Relaxed structures: Fm-3m Al(100) on Fm-3m NdN(100)

8 cells of Al(100) on 5 of NdN(100), with [010] along [01-3]; the film is strained by +2.2% and +2.2% in the plane and −2.2% along its normal. The learned potential PET-MAD placed the film on the substrate, for up to three pairs of terminations. DFT then relaxed up to 6 Å on each side of the interface, with the rest of the substrate held and the rest of the film rigid, and the same atoms of each slab alone.

The interface (Al48N45Nd45), relaxed in r2SCAN+rVV10:
138
Lattice="3.6376 7.2753 0 -7.2753 3.6376 0 0 0 48" pbc="T T F"
Nd 0.002 0.001 7.078
Nd -3.636 3.639 7.078
Nd 0.002 3.639 7.078
Nd -3.636 7.277 7.078
Nd 0.002 7.277 7.078
N -1.821 1.813 7.196
N -5.459 5.45 7.196
N -1.821 5.45 7.196
N 1.816 5.45 7.196
N -1.821 9.088 7.196
N -0.001 0.002 9.572
N -3.639 3.64 9.572
N -0.002 3.64 9.572
N -3.639 7.277 9.572
N -0.002 7.277 9.572
Nd -1.817 1.819 9.674
Nd -5.455 5.456 9.674
Nd -1.817 5.456 9.674
Nd 1.82 5.456 9.674
Nd -1.817 9.094 9.674
Nd 0 0 12.334
N -1.819 1.819 12.334
Nd -3.638 3.638 12.334
Nd 0 3.638 12.334
N -5.457 5.457 12.334
N -1.819 5.457 12.334
N 1.819 5.457 12.334
Nd -3.638 7.275 12.334
Nd 0 7.275 12.334
N -1.819 9.094 12.334
N 0 0 14.907
Nd -1.819 1.819 14.907
N -3.638 3.638 14.907
N 0 3.638 14.907
Nd -5.457 5.457 14.907
Nd -1.819 5.457 14.907
Nd 1.819 5.457 14.907
N -3.638 7.275 14.907
N 0 7.275 14.907
Nd -1.819 9.094 14.907
Nd 0 0 17.479
N -1.819 1.819 17.479
Nd -3.638 3.638 17.479
Nd 0 3.638 17.479
N -5.457 5.457 17.479
N -1.819 5.457 17.479
N 1.819 5.457 17.479
Nd -3.638 7.275 17.479
Nd 0 7.275 17.479
N -1.819 9.094 17.479
N 0 0 20.051
Nd -1.819 1.819 20.051
N -3.638 3.638 20.051
N 0 3.638 20.051
Nd -5.457 5.457 20.051
Nd -1.819 5.457 20.051
Nd 1.819 5.457 20.051
N -3.638 7.275 20.051
N 0 7.275 20.051
Nd -1.819 9.094 20.051
Nd 0 0 22.623
N -1.819 1.819 22.623
Nd -3.638 3.638 22.623
Nd 0 3.638 22.623
N -5.457 5.457 22.623
N -1.819 5.457 22.623
N 1.819 5.457 22.623
Nd -3.638 7.275 22.623
Nd 0 7.275 22.623
N -1.819 9.094 22.623
Nd -1.834 1.833 25.199
N 0.002 3.638 25.209
Nd -5.471 5.441 25.199
Nd 1.836 5.442 25.197
Nd -1.805 5.474 25.198
Nd -1.817 9.095 25.222
N -3.654 3.614 25.252
N -3.618 7.303 25.253
N -0.023 7.295 25.252
N -3.609 10.897 25.251
N -1.792 1.813 27.58
N -1.818 5.442 27.577
N -5.443 5.472 27.582
N 1.815 5.465 27.577
Nd -0.007 3.636 27.744
Nd -0.062 0.056 27.762
Nd -3.581 3.711 27.762
Nd -3.699 7.219 27.762
Nd 0.067 7.214 27.761
N -1.802 9.094 27.943
Al -1.792 9.104 29.803
Al -6.2 4.489 30.93
Al -2.768 2.762 30.957
Al -3.518 5.529 30.965
Al -0.828 6.581 30.987
Al 1.937 7.362 30.967
Al -4.327 8.296 30.968
Al 0.112 3.716 31.053
Al -0.794 1.885 32.929
Al -1.721 4.624 32.934
Al 1.023 5.553 32.938
Al -5.329 6.441 32.932
Al -4.436 3.703 32.96
Al -2.62 7.373 32.958
Al 0.097 8.268 32.965
Al -3.509 10.089 32.953
Al -2.607 2.815 34.936
Al 0.115 3.719 34.947
Al -6.26 4.635 34.935
Al -3.525 5.539 34.903
Al -0.794 6.44 34.939
Al 1.933 7.357 34.903
Al -4.441 8.261 34.936
Al -1.708 9.175 34.938
Al -0.797 1.899 37.035
Al -4.435 3.718 37.035
Al -1.706 4.627 37.035
Al 1.022 5.537 37.035
Al -5.344 6.446 37.035
Al -2.616 7.356 37.035
Al 0.112 8.265 37.035
Al -3.525 10.084 37.035
Al -2.617 2.808 39.011
Al 0.111 3.717 39.011
Al -6.255 4.627 39.011
Al -3.527 5.536 39.011
Al -0.799 6.446 39.011
Al 1.93 7.355 39.011
Al -4.436 8.264 39.011
Al -1.708 9.174 39.011
Al -0.799 1.897 41.006
Al -4.437 3.716 41.006
Al -1.708 4.626 41.006
Al 1.02 5.535 41.006
Al -5.346 6.444 41.006
Al -2.618 7.354 41.006
Al 0.11 8.263 41.006
Al -3.527 10.082 41.006

The strained slab of Fm-3m Al(100) alone (Al48), relaxed in r2SCAN+rVV10:
48
Lattice="3.6376 7.2753 0 -7.2753 3.6376 0 0 0 23.04" pbc="T T F"
Al -2.602 2.817 6.418
Al 0.126 3.727 6.418
Al -6.24 4.636 6.418
Al -3.511 5.545 6.418
Al -0.783 6.455 6.418
Al 1.945 7.364 6.418
Al -4.421 8.274 6.418
Al -1.692 9.183 6.418
Al -0.783 1.908 8.419
Al -4.421 3.727 8.419
Al -1.692 4.636 8.419
Al 1.036 5.545 8.419
Al -5.33 6.455 8.419
Al -2.602 7.364 8.419
Al 0.126 8.274 8.419
Al -3.511 10.092 8.419
Al -2.602 2.817 10.406
Al 0.127 3.727 10.406
Al -6.239 4.636 10.406
Al -3.511 5.546 10.406
Al -0.783 6.455 10.406
Al 1.946 7.364 10.406
Al -4.42 8.274 10.406
Al -1.692 9.183 10.406
Al -0.782 1.908 12.511
Al -4.42 3.727 12.511
Al -1.691 4.636 12.511
Al 1.037 5.546 12.511
Al -5.329 6.455 12.511
Al -2.601 7.365 12.511
Al 0.127 8.274 12.511
Al -3.51 10.093 12.511
Al -2.602 2.817 14.488
Al 0.126 3.726 14.488
Al -6.24 4.636 14.488
Al -3.512 5.545 14.488
Al -0.783 6.455 14.488
Al 1.945 7.364 14.488
Al -4.421 8.273 14.488
Al -1.693 9.183 14.488
Al -0.784 1.907 16.482
Al -4.421 3.725 16.482
Al -1.693 4.635 16.482
Al 1.035 5.544 16.482
Al -5.331 6.453 16.482
Al -2.603 7.363 16.482
Al 0.125 8.272 16.482
Al -3.512 10.091 16.482
